Relaxed point defects in Ta11Ir4 (P42/mnm)

Each is one defect in a periodic cell, named by the atoms that it adds and removes. Nearby atoms may have rearranged, and its site needn't be the most stable one. Unless it was free, the lattice is the bulk crystal's, which may come from another functional.

One Ta vacancy (Ir16Ta43), relaxed in PBEsol:
59
Lattice="0 0 10.2712 0 -9.8766 -5.1356 9.8766 0 5.1356" pbc="T T T"
Ta 1.822 -8.055 -1.304
Ir 7.36 -9.275 0
Ta 4.628 -8.603 0
Ta 3.927 -5.95 0
Ta 1.274 -5.249 0
Ir 0.602 -2.517 0
Ta 1.822 -8.055 1.304
Ta 6.772 -6.772 1.277
Ta 3.105 -3.105 1.277
Ta 8.86 -8.86 2.434
Ta 1.017 -1.017 2.434
Ta 6.219 -9.536 2.592
Ir 4.29 -7.522 2.57
Ta 9.536 -6.219 2.592
Ir 2.354 -5.587 2.57
Ta 4.938 -4.938 2.567
Ir 7.522 -4.29 2.57
Ta 0.341 -3.658 2.592
Ir 5.587 -2.354 2.57
Ta 3.658 -0.341 2.592
Ta 1.755 -8.121 3.853
Ta 6.762 -6.762 3.87
Ta 3.115 -3.115 3.87
Ta 8.121 -1.755 3.853
Ir 7.298 -9.233 5.136
Ta 4.578 -8.607 5.136
Ir 9.233 -7.298 5.136
Ta 3.918 -5.959 5.136
Ta 1.27 -5.299 5.136
Ta 8.607 -4.578 5.136
Ta 5.959 -3.918 5.136
Ir 0.644 -2.579 5.136
Ta 5.299 -1.27 5.136
Ir 2.579 -0.644 5.136
Ta 0 0 5.136
Ta 1.755 -8.121 6.418
Ta 6.762 -6.762 6.401
Ta 3.115 -3.115 6.401
Ta 8.121 -1.755 6.418
Ta 6.219 -9.536 7.679
Ir 4.29 -7.522 7.702
Ta 9.536 -6.219 7.679
Ir 2.354 -5.587 7.702
Ta 4.938 -4.938 7.704
Ir 7.522 -4.29 7.702
Ta 0.341 -3.658 7.679
Ir 5.587 -2.354 7.702
Ta 3.658 -0.341 7.679
Ta 8.86 -8.86 7.838
Ta 1.017 -1.017 7.838
Ta 6.772 -6.772 8.994
Ta 3.105 -3.105 8.994
Ta 8.055 -1.822 8.967
Ir 9.275 -7.36 10.271
Ta 8.603 -4.628 10.271
Ta 5.95 -3.927 10.271
Ta 5.249 -1.274 10.271
Ir 2.517 -0.602 10.271
Ta 8.055 -1.822 11.575

One Ir vacancy (Ir15Ta44), relaxed in PBEsol:
59
Lattice="0 0 10.2712 0 -9.8766 -5.1356 9.8766 0 5.1356" pbc="T T T"
Ta 1.789 -8.065 -1.294
Ta 9.847 -9.845 0
Ir 7.281 -9.22 0
Ta 4.572 -8.614 0
Ta 3.911 -5.955 0
Ta 1.267 -5.282 0
Ir 0.626 -2.555 0
Ta 1.789 -8.065 1.294
Ta 6.765 -6.754 1.267
Ta 3.104 -3.112 1.271
Ta 1.04 -0.992 2.514
Ta 6.22 -9.531 2.568
Ta 8.874 -8.871 2.613
Ir 4.286 -7.522 2.561
Ta 9.519 -6.209 2.564
Ir 2.347 -5.577 2.565
Ta 4.923 -4.938 2.58
Ir 7.506 -4.299 2.579
Ta 0.33 -3.667 2.564
Ir 5.568 -2.368 2.574
Ta 3.681 -0.334 2.56
Ta 1.82 -8.044 3.837
Ta 6.769 -6.775 3.864
Ta 3.067 -3.078 3.862
Ta 8.042 -1.835 3.85
Ir 7.327 -9.249 5.136
Ta 4.6 -8.614 5.136
Ir 9.256 -7.357 5.136
Ta 3.931 -5.965 5.136
Ta 1.299 -5.271 5.136
Ta 8.608 -4.609 5.136
Ta 5.944 -3.944 5.136
Ta 5.28 -1.293 5.136
Ir 2.578 -0.678 5.136
Ta 0.048 -0.198 5.136
Ta 1.82 -8.044 6.434
Ta 6.769 -6.775 6.407
Ta 3.067 -3.078 6.409
Ta 8.042 -1.835 6.421
Ta 6.22 -9.531 7.703
Ta 8.874 -8.871 7.658
Ir 4.286 -7.522 7.71
Ta 9.519 -6.209 7.708
Ir 2.347 -5.577 7.706
Ta 4.923 -4.938 7.691
Ir 7.506 -4.299 7.692
Ta 0.33 -3.667 7.707
Ir 5.568 -2.368 7.697
Ta 3.681 -0.334 7.711
Ta 1.04 -0.992 7.757
Ta 6.765 -6.754 9.004
Ta 3.104 -3.112 9
Ta 8.016 -1.837 8.959
Ir 9.223 -7.27 10.271
Ta 8.619 -4.534 10.271
Ta 5.938 -3.944 10.271
Ta 5.278 -1.281 10.271
Ir 2.571 -0.639 10.271
Ta 8.016 -1.837 11.584
